Relaxed structures: amorphous Sc0.7Y0.3O0.91N0.39 on 4H-SiC

The learned potential PET-MAD made the insulator by melting and quenching. DFT then relaxed each cell, the stacks only partly.

A periodic stack with two interfaces, and hydrogen caps where the channel is cut (C120H24N20O48Sc31Si120Y13), relaxed in r2SCAN:
376
Lattice="9.2284 5.328 0 -9.2284 5.328 0 0 0 47.0302" pbc="T T T"
Si -1.516 2.617 0.038
Si 1.527 2.647 0.033
Si 4.587 2.67 0.032
Si 0.005 5.31 0.014
Si 1.56 7.986 0.009
Si -3.069 5.267 0.085
C -1.521 9.726 0.536
C 0.01 1.731 0.625
C 3.066 1.776 0.643
C -7.657 4.436 0.598
C 1.559 4.441 0.582
C 4.617 4.454 0.591
C -3.099 7.072 0.611
C -0.005 7.092 0.581
C 3.09 7.093 0.606
C 6.152 7.091 0.605
C -4.61 4.425 0.666
C -1.511 4.404 0.652
Si 0.003 1.762 2.513
Si -7.685 4.442 2.496
Si -4.619 4.436 2.53
Si -1.53 4.432 2.532
Si 1.547 4.445 2.495
Si 4.61 4.447 2.497
Si -6.155 7.101 2.52
Si -3.078 7.101 2.505
Si -0.005 7.104 2.491
Si 3.08 7.097 2.497
Si 6.15 7.1 2.509
Si -1.532 9.756 2.471
C -1.538 0.888 3.142
C 1.538 0.888 3.142
C -6.152 3.552 3.142
C -3.076 3.552 3.142
C 0 3.552 3.142
C 3.076 3.552 3.142
C 6.152 3.552 3.142
C -4.614 6.216 3.142
C -1.538 6.216 3.142
C 1.538 6.216 3.142
C 4.614 6.216 3.142
C 0 8.88 3.142
Si -1.538 0.888 5.036
Si 1.538 0.888 5.036
Si -6.152 3.552 5.036
Si -3.076 3.552 5.036
Si 0 3.552 5.036
Si 3.076 3.552 5.036
Si 6.152 3.552 5.036
Si -4.614 6.216 5.036
Si -1.538 6.216 5.036
Si 1.538 6.216 5.036
Si 4.614 6.216 5.036
Si 0 8.88 5.036
C -3.076 1.776 5.666
C 0 1.776 5.666
C 3.076 1.776 5.666
C -7.69 4.44 5.666
C -4.614 4.44 5.666
C -1.538 4.44 5.666
C 1.538 4.44 5.666
C 4.614 4.44 5.666
C 7.69 4.44 5.666
C -3.076 7.104 5.666
C 0 7.104 5.666
C 3.076 7.104 5.666
Si -3.076 1.776 7.554
Si 0 1.776 7.554
Si 3.076 1.776 7.554
Si -7.69 4.44 7.554
Si -4.614 4.44 7.554
Si -1.538 4.44 7.554
Si 1.538 4.44 7.554
Si 4.614 4.44 7.554
Si 7.69 4.44 7.554
Si -3.076 7.104 7.554
Si 0 7.104 7.554
Si 3.076 7.104 7.554
C 0 0 8.178
C -4.614 2.664 8.178
C -1.538 2.664 8.178
C 1.538 2.664 8.178
C 4.614 2.664 8.178
C -6.152 5.328 8.178
C -3.076 5.328 8.178
C 0 5.328 8.178
C 3.076 5.328 8.178
C 6.152 5.328 8.178
C -1.538 7.992 8.178
C 1.538 7.992 8.178
Si 0 0 10.071
Si -4.614 2.664 10.071
Si -1.538 2.664 10.071
Si 1.538 2.664 10.071
Si 4.614 2.664 10.071
Si -6.152 5.328 10.071
Si -3.076 5.328 10.071
Si 0 5.328 10.071
Si 3.076 5.328 10.071
Si 6.152 5.328 10.071
Si -1.538 7.992 10.071
Si 1.538 7.992 10.071
C -3.076 1.776 10.702
C 0 1.776 10.702
C 3.076 1.776 10.702
C -7.69 4.44 10.702
C -4.614 4.44 10.702
C -1.538 4.44 10.702
C 1.538 4.44 10.702
C 4.614 4.44 10.702
C 7.69 4.44 10.702
C -3.076 7.104 10.702
C 0 7.104 10.702
C 3.076 7.104 10.702
H -3.076 1.776 11.772
H 0 1.776 11.772
H 3.076 1.776 11.772
H -7.69 4.44 11.772
H -4.614 4.44 11.772
H -1.538 4.44 11.772
H 1.538 4.44 11.772
H 4.614 4.44 11.772
H 7.69 4.44 11.772
H -3.076 7.104 11.772
H 0 7.104 11.772
H 3.076 7.104 11.772
H -3.076 1.776 15.632
H 0 1.776 15.632
H 3.076 1.776 15.632
H -7.69 4.44 15.632
H -4.614 4.44 15.632
H -1.538 4.44 15.632
H 1.538 4.44 15.632
H 4.614 4.44 15.632
H 7.69 4.44 15.632
H -3.076 7.104 15.632
H 0 7.104 15.632
H 3.076 7.104 15.632
C -3.076 1.776 16.702
C 0 1.776 16.702
C 3.076 1.776 16.702
C -7.69 4.44 16.702
C -4.614 4.44 16.702
C -1.538 4.44 16.702
C 1.538 4.44 16.702
C 4.614 4.44 16.702
C 7.69 4.44 16.702
C -3.076 7.104 16.702
C 0 7.104 16.702
C 3.076 7.104 16.702
Si 0 0 17.333
Si -4.614 2.664 17.333
Si -1.538 2.664 17.333
Si 1.538 2.664 17.333
Si 4.614 2.664 17.333
Si -6.152 5.328 17.333
Si -3.076 5.328 17.333
Si 0 5.328 17.333
Si 3.076 5.328 17.333
Si 6.152 5.328 17.333
Si -1.538 7.992 17.333
Si 1.538 7.992 17.333
C 0 0 19.227
C -4.614 2.664 19.227
C -1.538 2.664 19.227
C 1.538 2.664 19.227
C 4.614 2.664 19.227
C -6.152 5.328 19.227
C -3.076 5.328 19.227
C 0 5.328 19.227
C 3.076 5.328 19.227
C 6.152 5.328 19.227
C -1.538 7.992 19.227
C 1.538 7.992 19.227
Si -3.076 1.776 19.85
Si 0 1.776 19.85
Si 3.076 1.776 19.85
Si -7.69 4.44 19.85
Si -4.614 4.44 19.85
Si -1.538 4.44 19.85
Si 1.538 4.44 19.85
Si 4.614 4.44 19.85
Si 7.69 4.44 19.85
Si -3.076 7.104 19.85
Si 0 7.104 19.85
Si 3.076 7.104 19.85
C -3.076 1.776 21.738
C 0 1.776 21.738
C 3.076 1.776 21.738
C -7.69 4.44 21.738
C -4.614 4.44 21.738
C -1.538 4.44 21.738
C 1.538 4.44 21.738
C 4.614 4.44 21.738
C 7.69 4.44 21.738
C -3.076 7.104 21.738
C 0 7.104 21.738
C 3.076 7.104 21.738
Si -1.538 0.888 22.369
Si 1.538 0.888 22.369
Si -6.152 3.552 22.369
Si -3.076 3.552 22.369
Si 0 3.552 22.369
Si 3.076 3.552 22.369
Si 6.152 3.552 22.369
Si -4.614 6.216 22.369
Si -1.538 6.216 22.369
Si 1.538 6.216 22.369
Si 4.614 6.216 22.369
Si 0 8.88 22.369
C -1.538 0.888 24.262
C 1.538 0.888 24.262
C -6.152 3.552 24.262
C -3.076 3.552 24.262
C 0 3.552 24.262
C 3.076 3.552 24.262
C 6.152 3.552 24.262
C -4.614 6.216 24.262
C -1.538 6.216 24.262
C 1.538 6.216 24.262
C 4.614 6.216 24.262
C 0 8.88 24.262
Si -3.077 1.776 24.897
Si 0 1.777 24.905
Si 3.072 1.775 24.903
Si -7.69 4.444 24.896
Si -4.612 4.441 24.895
Si -1.539 4.441 24.898
Si 1.537 4.441 24.897
Si 4.612 4.445 24.899
Si 7.69 4.441 24.898
Si -3.076 7.104 24.888
Si -0.001 7.108 24.894
Si 3.075 7.104 24.899
C -3.083 1.786 26.79
C -0.005 1.785 26.795
C 3.072 1.779 26.792
C -4.61 4.447 26.808
C 7.685 4.449 26.815
C -7.691 4.454 26.791
C -1.546 4.458 26.802
C 1.53 4.458 26.78
C 4.607 4.459 26.8
C -3.086 7.119 26.785
C -0.012 7.125 26.793
C 3.073 7.114 26.802
Si 0.007 0.018 27.396
Si -4.614 2.665 27.403
Si 4.588 2.683 27.402
Si -6.153 5.341 27.421
Si 0.001 5.346 27.391
Si 3.06 5.329 27.418
Si 6.141 5.349 27.427
Si -3.081 5.354 27.4
Si -1.557 7.999 27.402
Si 1.533 8.008 27.443
Si -1.542 2.672 27.455
Si 1.541 2.684 27.472
O 4.641 2.694 29.027
N 1.551 2.742 29.142
O -6.12 5.215 29.072
O -3.106 5.432 29.105
O -0.054 5.436 29.057
O 3.022 5.367 29.071
O 6.211 5.402 29.082
O -1.616 7.987 29.106
O 4.612 7.984 29.096
O 0.023 10.639 29.088
N -1.581 2.694 29.158
N 1.514 8.017 29.159
Sc 0.113 1.873 30.25
Sc -1.448 4.419 30.249
Sc 3.031 7.025 30.25
Sc -3.369 7.285 30.243
Sc -7.597 4.466 30.306
Sc 7.629 4.561 30.317
Sc 0.042 7.148 30.257
Sc -3.03 1.789 30.367
Sc -4.597 4.468 30.355
Sc 1.885 4.185 30.453
O -6.083 3.515 31.357
O 1.489 6.173 31.372
O -0.09 8.939 31.431
N -1.501 0.918 31.521
N 0.042 3.667 31.536
O -7.751 6.133 31.54
O -2.93 8.801 31.532
N -3.067 3.678 31.56
O -4.514 6.154 31.633
O -1.473 6.279 31.634
O 4.503 6.35 31.618
O 3.202 3.461 31.944
Sc 4.799 4.533 32.369
Sc -6.188 6.9 32.593
Sc 0.057 0.068 32.94
Sc -1.411 2.747 32.863
Sc -2.89 5.418 32.929
Sc 0.216 5.418 32.964
Sc -1.463 8.069 33.068
Y 4.218 7.889 33.255
O -7.503 4.762 33.949
O -3.057 2.273 34.12
N -1.411 4.583 34.106
O -2.915 7.043 34.142
O -1.265 9.684 34.069
N -0.024 7.066 34.212
O 5.113 4.762 34.308
N -0.333 1.601 34.36
O -5.916 7.125 34.572
Sc 6.808 5.841 34.818
N 3.123 7.479 35.071
Sc 1.355 8.427 35.052
Y 1.49 0.934 35.586
Sc -1.388 6.383 35.581
Y 4.788 3.078 35.687
Y -1.282 3.065 35.891
Sc 4.014 6.337 36.514
O -2.35 8.019 36.745
N 3.299 4.38 36.831
N 6.439 6.457 36.775
N 0.931 9.65 36.829
N -0.581 4.974 37.049
O 0.618 2.295 37.09
Sc 1.399 4.14 37.561
Y -1.137 9.525 37.816
O 3.952 7.472 38.25
Y 2.143 9.032 38.56
Sc 6.021 7.135 38.668
Sc 0.428 1.593 39.021
Sc -1.147 4.809 39.022
O 0.194 8.546 39.399
N 0.555 3.584 39.543
O -2.785 3.681 39.49
O -7.129 5.766 39.488
N 7.765 6.091 39.497
O -0.761 5.828 40.721
Y -6.119 6.316 41.417
Y -0.365 7.909 41.364
Sc 0.147 4.141 41.527
Sc 7.459 6.226 41.549
Y -3.375 3.719 41.657
O 5.585 6.87 42.02
O -5.399 4.491 42.187
O -1.392 9.721 42.397
N -1.061 2.715 42.562
O -4.914 7.693 42.595
O 1.204 7.796 42.771
O 1.638 1.097 42.933
O 1.437 4.673 42.903
O -2.471 5.261 42.889
Y 2.915 3.365 43.994
Y -7.136 4.326 43.971
Y 4.839 6.468 44.123
Sc 0.123 1.708 44.183
Sc 1.333 6.299 44.221
Y -3.564 6.733 44.151
Sc -1.535 4.291 44.35
Sc -1.517 9.585 44.432
N 3.079 5.416 45.116
N -1.756 7.792 45.164
N 0.118 10.569 45.179
O 6.196 5.34 45.332
O -1.431 2.583 45.41
O 1.44 2.64 45.405
O -4.592 2.732 45.374
O 4.458 2.717 45.43
O -0.044 5.281 45.363
O -5.96 5.387 45.388
O 1.611 7.97 45.398
O -2.994 5.105 45.485
Si 3.092 5.349 46.888
Si -1.578 7.904 46.88
Si 0.048 10.613 46.93
Si -4.616 2.685 47.018
Si -6.101 5.339 47.009
Si 6.167 5.312 47.025

A periodic stack with two interfaces, and hydrogen caps where the channel is cut (C120H24N20O48Sc31Si120Y13), relaxed in r2SCAN:
376
Lattice="9.2284 5.328 0 -9.2284 5.328 0 0 0 46.8217" pbc="T T T"
Si 1.5 2.559 0.011
Si -6.098 5.285 0.026
Si 9.2 5.324 0.037
Si 3.06 5.294 0.34
Si 1.511 7.975 0.325
C -1.493 4.469 0.511
C -3.11 7.115 0.477
C -4.582 4.396 0.609
C 1.535 4.373 0.624
C 4.618 4.443 0.645
C -0.038 7.099 0.574
C 6.141 7.083 0.6
C -1.549 9.738 0.587
C 1.551 9.758 0.634
C -0.031 1.754 0.674
C -6.18 7.05 0.658
C 3.057 7.085 0.673
Si -1.53 4.45 2.443
Si -3.082 7.106 2.435
Si -3.071 1.774 2.482
Si -0.012 1.771 2.523
Si -4.593 4.434 2.489
Si 1.53 4.418 2.539
Si 4.623 4.439 2.543
Si -6.152 7.09 2.521
Si -0.023 7.104 2.511
Si -1.546 9.762 2.474
Si -7.69 4.442 2.551
Si 3.081 7.104 2.589
C -1.538 0.888 3.142
C 1.538 0.888 3.142
C -6.152 3.552 3.142
C -3.076 3.552 3.142
C 0 3.552 3.142
C 3.076 3.552 3.142
C 6.152 3.552 3.142
C -4.614 6.216 3.142
C -1.538 6.216 3.142
C 1.538 6.216 3.142
C 4.614 6.216 3.142
C 0 8.88 3.142
Si -1.538 0.888 5.036
Si 1.538 0.888 5.036
Si -6.152 3.552 5.036
Si -3.076 3.552 5.036
Si 0 3.552 5.036
Si 3.076 3.552 5.036
Si 6.152 3.552 5.036
Si -4.614 6.216 5.036
Si -1.538 6.216 5.036
Si 1.538 6.216 5.036
Si 4.614 6.216 5.036
Si 0 8.88 5.036
C -3.076 1.776 5.666
C 0 1.776 5.666
C 3.076 1.776 5.666
C -7.69 4.44 5.666
C -4.614 4.44 5.666
C -1.538 4.44 5.666
C 1.538 4.44 5.666
C 4.614 4.44 5.666
C 7.69 4.44 5.666
C -3.076 7.104 5.666
C 0 7.104 5.666
C 3.076 7.104 5.666
Si -3.076 1.776 7.554
Si 0 1.776 7.554
Si 3.076 1.776 7.554
Si -7.69 4.44 7.554
Si -4.614 4.44 7.554
Si -1.538 4.44 7.554
Si 1.538 4.44 7.554
Si 4.614 4.44 7.554
Si 7.69 4.44 7.554
Si -3.076 7.104 7.554
Si 0 7.104 7.554
Si 3.076 7.104 7.554
C 0 0 8.178
C -4.614 2.664 8.178
C -1.538 2.664 8.178
C 1.538 2.664 8.178
C 4.614 2.664 8.178
C -6.152 5.328 8.178
C -3.076 5.328 8.178
C 0 5.328 8.178
C 3.076 5.328 8.178
C 6.152 5.328 8.178
C -1.538 7.992 8.178
C 1.538 7.992 8.178
Si 0 0 10.071
Si -4.614 2.664 10.071
Si -1.538 2.664 10.071
Si 1.538 2.664 10.071
Si 4.614 2.664 10.071
Si -6.152 5.328 10.071
Si -3.076 5.328 10.071
Si 0 5.328 10.071
Si 3.076 5.328 10.071
Si 6.152 5.328 10.071
Si -1.538 7.992 10.071
Si 1.538 7.992 10.071
C -3.076 1.776 10.702
C 0 1.776 10.702
C 3.076 1.776 10.702
C -7.69 4.44 10.702
C -4.614 4.44 10.702
C -1.538 4.44 10.702
C 1.538 4.44 10.702
C 4.614 4.44 10.702
C 7.69 4.44 10.702
C -3.076 7.104 10.702
C 0 7.104 10.702
C 3.076 7.104 10.702
H -3.076 1.776 11.772
H 0 1.776 11.772
H 3.076 1.776 11.772
H -7.69 4.44 11.772
H -4.614 4.44 11.772
H -1.538 4.44 11.772
H 1.538 4.44 11.772
H 4.614 4.44 11.772
H 7.69 4.44 11.772
H -3.076 7.104 11.772
H 0 7.104 11.772
H 3.076 7.104 11.772
H -3.076 1.776 15.632
H 0 1.776 15.632
H 3.076 1.776 15.632
H -7.69 4.44 15.632
H -4.614 4.44 15.632
H -1.538 4.44 15.632
H 1.538 4.44 15.632
H 4.614 4.44 15.632
H 7.69 4.44 15.632
H -3.076 7.104 15.632
H 0 7.104 15.632
H 3.076 7.104 15.632
C -3.076 1.776 16.702
C 0 1.776 16.702
C 3.076 1.776 16.702
C -7.69 4.44 16.702
C -4.614 4.44 16.702
C -1.538 4.44 16.702
C 1.538 4.44 16.702
C 4.614 4.44 16.702
C 7.69 4.44 16.702
C -3.076 7.104 16.702
C 0 7.104 16.702
C 3.076 7.104 16.702
Si 0 0 17.333
Si -4.614 2.664 17.333
Si -1.538 2.664 17.333
Si 1.538 2.664 17.333
Si 4.614 2.664 17.333
Si -6.152 5.328 17.333
Si -3.076 5.328 17.333
Si 0 5.328 17.333
Si 3.076 5.328 17.333
Si 6.152 5.328 17.333
Si -1.538 7.992 17.333
Si 1.538 7.992 17.333
C 0 0 19.227
C -4.614 2.664 19.227
C -1.538 2.664 19.227
C 1.538 2.664 19.227
C 4.614 2.664 19.227
C -6.152 5.328 19.227
C -3.076 5.328 19.227
C 0 5.328 19.227
C 3.076 5.328 19.227
C 6.152 5.328 19.227
C -1.538 7.992 19.227
C 1.538 7.992 19.227
Si -3.076 1.776 19.85
Si 0 1.776 19.85
Si 3.076 1.776 19.85
Si -7.69 4.44 19.85
Si -4.614 4.44 19.85
Si -1.538 4.44 19.85
Si 1.538 4.44 19.85
Si 4.614 4.44 19.85
Si 7.69 4.44 19.85
Si -3.076 7.104 19.85
Si 0 7.104 19.85
Si 3.076 7.104 19.85
C -3.076 1.776 21.738
C 0 1.776 21.738
C 3.076 1.776 21.738
C -7.69 4.44 21.738
C -4.614 4.44 21.738
C -1.538 4.44 21.738
C 1.538 4.44 21.738
C 4.614 4.44 21.738
C 7.69 4.44 21.738
C -3.076 7.104 21.738
C 0 7.104 21.738
C 3.076 7.104 21.738
Si -1.538 0.888 22.369
Si 1.538 0.888 22.369
Si -6.152 3.552 22.369
Si -3.076 3.552 22.369
Si 0 3.552 22.369
Si 3.076 3.552 22.369
Si 6.152 3.552 22.369
Si -4.614 6.216 22.369
Si -1.538 6.216 22.369
Si 1.538 6.216 22.369
Si 4.614 6.216 22.369
Si 0 8.88 22.369
C -1.538 0.888 24.262
C 1.538 0.888 24.262
C -6.152 3.552 24.262
C -3.076 3.552 24.262
C 0 3.552 24.262
C 3.076 3.552 24.262
C 6.152 3.552 24.262
C -4.614 6.216 24.262
C -1.538 6.216 24.262
C 1.538 6.216 24.262
C 4.614 6.216 24.262
C 0 8.88 24.262
Si -3.066 1.792 24.859
Si 0.017 1.784 24.904
Si -7.688 4.439 24.904
Si -4.617 4.441 24.909
Si -1.532 4.44 24.913
Si 1.533 4.448 24.919
Si 4.601 4.435 24.866
Si -6.148 7.099 24.903
Si -3.075 7.092 24.912
Si -0.003 7.106 24.922
Si 3.063 7.112 24.926
Si -1.532 9.767 24.854
C -3.034 1.812 26.773
C 0.05 1.795 26.78
C -4.608 4.444 26.774
C -1.524 4.448 26.79
C 4.6 4.44 26.802
C 1.534 4.467 26.808
C 7.691 4.463 26.787
C -6.127 7.111 26.774
C -3.071 7.099 26.809
C -0.02 7.14 26.829
C 3.065 7.124 26.82
C 1.521 9.771 26.774
Si 6.136 5.363 27.026
Si 0.028 0.044 27.397
Si -4.599 2.679 27.43
Si 1.602 2.683 27.428
Si -6.163 5.319 27.441
Si -3.067 5.299 27.441
Si -0.015 5.364 27.443
Si -4.603 7.971 27.429
Si -1.576 8.016 27.449
Si -1.45 2.686 27.483
Si 3.056 5.357 27.503
Si 1.518 8.029 27.507
O 9.156 5.343 29.032
O 1.729 2.782 29.07
O -3.076 5.237 29.076
N -6.27 5.289 29.111
O -0.052 5.441 29.102
N 4.759 7.899 29.104
O -4.588 7.98 29.072
O -1.637 8.199 29.093
N -1.277 2.691 29.172
N 3.113 5.334 29.199
N 1.436 8.059 29.262
Sc 3.192 7.174 30.015
Sc 0.284 3.592 30.064
Sc -7.791 4.661 30.24
Sc -0.212 7.314 30.235
Y -4.714 6.033 30.328
Y -2.967 3.214 30.411
Sc 3.711 3.901 30.434
Y 7.441 4.991 30.432
O 5.492 4.419 31.448
N -0.31 9.181 31.523
O 3.769 2.256 31.654
O 0.429 2.645 31.847
O -2.369 1.449 31.861
O -3.396 4.861 31.889
O -6.713 5.221 32.006
O 0.027 6.068 31.956
N 3.577 7.42 32.133
O 2.948 4.655 32.516
Sc 2.048 1.868 32.82
Sc -1.818 5.624 32.821
Sc 5.126 6.13 32.752
Sc 1.894 6.258 32.888
Sc 5.158 3.005 32.969
Sc -5.832 3.913 33.175
Y -0.96 2.326 33.541
Sc 0.007 9.451 33.524
O -2.47 7.281 33.621
O 0.561 0.659 33.969
O 1.641 8.358 34.047
O 5.085 4.624 34.228
O -5.526 7.458 34.172
O -3.246 1.908 34.459
N -1.524 4.519 34.514
N 1.117 3.146 34.597
Sc 3.065 4.024 34.816
O -4.9 4.668 34.831
O 2.006 5.803 34.952
O -1.308 9.212 35.183
Sc -3.271 3.75 35.364
Sc -1.747 7.29 35.582
Sc 0.199 4.657 35.693
Y 6.43 5.414 35.807
Sc 0.904 1.641 35.923
Sc 1.699 7.517 35.899
Sc -5.197 6.704 35.991
O -1.082 1.437 36.084
N -0.042 6.703 36.591
N 3.544 3.302 36.663
O -3.294 6.654 36.717
O -6.879 5.865 36.933
O 3.06 8.213 37.29
O 0.396 3.284 37.373
O -2.738 3.816 37.352
Sc -1.542 2.324 37.845
O 5.974 6.272 37.799
Sc 2.298 3.74 38.176
Sc -3.012 5.514 38.348
Sc 4.032 6.751 38.328
Sc -6.703 4.556 38.403
N 2.344 5.676 38.89
Y 0.331 6.777 38.905
O 1.11 8.771 39.266
O -4.767 5.051 39.41
O -1.615 6.031 39.501
O -1.159 2.021 39.772
O 2.563 2.99 39.994
O -7.511 5.71 40.313
N 4.368 7.081 40.332
Y 6.537 6.305 40.938
Y -5.689 6.578 40.901
Y 0.64 2.38 40.952
Sc 2.796 5.875 40.969
Sc -4.409 3.589 41.051
Sc 1.562 9.132 41.27
O 1.251 7.058 41.48
N -5.773 4.562 42.246
O 0.223 4.052 42.422
N 6.429 4.661 42.369
O -0.538 1.351 42.65
O 2.458 2.167 42.583
N -3.242 2.786 42.562
O 3.421 5.371 42.901
O 0.498 9.334 42.937
Sc -1.337 3.102 43.363
Y 0.104 7.086 43.521
Sc 7.98 5.004 43.709
Sc 5.016 6.377 43.728
Y 1.971 4.024 43.831
Y -7.533 5.875 43.812
Y -3.475 8.507 43.9
Sc -4.594 4.141 44.06
N -1.487 8.044 44.838
O -3.175 5.228 45.034
N 6.11 5.177 45.021
N 0.644 5.568 45.024
N 4.343 7.767 45.086
O 1.438 2.427 45.219
O -1.533 2.591 45.193
O 4.124 2.919 45.227
O -6.053 5.201 45.215
O -9.133 5.323 45.258
Si 0.113 5.354 46.632
Si -1.554 8.009 46.576
Si -3.069 5.309 46.674
Si 6.163 5.317 46.714
Si 4.606 7.937 46.744
Si -1.544 2.652 46.796
Si 4.496 2.675 46.796
